Relaxed structures from a DFT study of the reaction Si2H6* → 2 SiH3* on Si-terminated tetragonal MoSi2(112) precovered with 12.1 O per nm²

They can include metastable forms and reference structures, such as a clean host or a free molecule. Learned potentials proposed many of the starting structures, and made any amorphous part.

A slab (Mo24O15Si60), relaxed in rev-vdW-DF2 with the first 48 atoms held:
99
Lattice="12.8556 0 0 -3.222 9.6417 0 0 0 27.5" pbc="T T F"
Si 3.178 3.18 6
Si 9.606 3.18 6
Si -0.039 6.394 6
Si 6.389 6.394 6
Si 3.172 9.608 6
Si 9.6 9.608 6
Si 5.609 2.397 6.673
Si 12.036 2.397 6.673
Si 2.392 5.611 6.673
Si 8.82 5.611 6.673
Si -0.825 8.825 6.673
Si 5.603 8.825 6.673
Mo 1.581 1.583 7.321
Mo 8.009 1.583 7.321
Mo 4.793 4.797 7.321
Mo 11.22 4.797 7.321
Mo 1.576 8.011 7.321
Mo 8.004 8.011 7.321
Si 3.982 0.769 7.968
Si 10.41 0.769 7.968
Si 0.765 3.983 7.968
Si 7.193 3.983 7.968
Si 3.977 7.197 7.968
Si 10.404 7.197 7.968
Si 3.196 3.199 8.641
Si 9.624 3.199 8.641
Si -0.02 6.413 8.641
Si 6.407 6.413 8.641
Si 3.191 9.627 8.641
Si 9.619 9.627 8.641
Mo 5.597 2.385 9.289
Mo 12.024 2.385 9.289
Mo 2.38 5.599 9.289
Mo 8.808 5.599 9.289
Mo -0.836 8.813 9.289
Mo 5.591 8.813 9.289
Si 1.57 1.571 9.937
Si 7.997 1.571 9.937
Si 4.781 4.785 9.937
Si 11.209 4.785 9.937
Si 1.564 7.999 9.937
Si 7.992 7.999 9.937
Si 4 0.787 10.609
Si 10.428 0.787 10.609
Si 0.784 4.001 10.609
Si 7.212 4.001 10.609
Si 3.995 7.215 10.609
Si 10.423 7.215 10.609
Mo 3.185 3.186 11.196
Mo 9.614 3.187 11.208
Mo -0.014 6.404 11.172
Mo 6.393 6.422 11.21
Mo 3.179 9.619 11.234
Mo 9.611 9.639 11.302
Si 5.577 2.408 12.02
Si 11.969 2.439 11.994
Si 2.404 5.561 11.98
Si 8.823 5.576 11.997
Si -0.732 8.734 11.971
Si 5.535 8.818 11.955
Si 8.041 1.665 12.53
Si -1.542 4.875 12.497
Si 4.854 4.902 12.533
Si 1.65 8.064 12.525
Si 1.674 1.696 12.574
Si 8.05 7.977 12.593
Mo 0.809 3.997 13.131
Mo 7.173 4.034 13.112
Mo -2.384 7.173 13.14
Mo 3.997 0.773 13.203
Mo 10.353 0.762 13.243
Mo 3.932 7.232 13.229
Si 9.576 9.517 13.705
Si 6.028 0.489 14.526
Si 5.682 8.739 14.457
Si 10.015 2.768 14.607
Si 2.245 5.75 14.577
Si -0.519 8.945 14.645
O 12.114 0.965 14.748
O 8.996 4.069 14.735
O 3.944 2.599 14.829
O 0.525 5.511 14.781
O -2.224 8.812 14.789
O 3.976 8.956 14.806
O 5.611 7.075 14.885
Si -0.089 2.553 14.974
Si 5.603 3.184 14.966
Si 2.4 3.286 15.04
Si 6.555 5.633 15.014
Si 9.41 5.765 15.021
Si -0.895 6.389 15.036
O 6.29 1.746 15.575
O 11.31 3.133 15.585
O 7.967 6.176 15.749
O -0.147 7.743 15.717
O 2.787 4.73 15.793
O 1.272 2.412 15.966
O 5.74 4.51 15.991
O 10.757 5.799 16.045
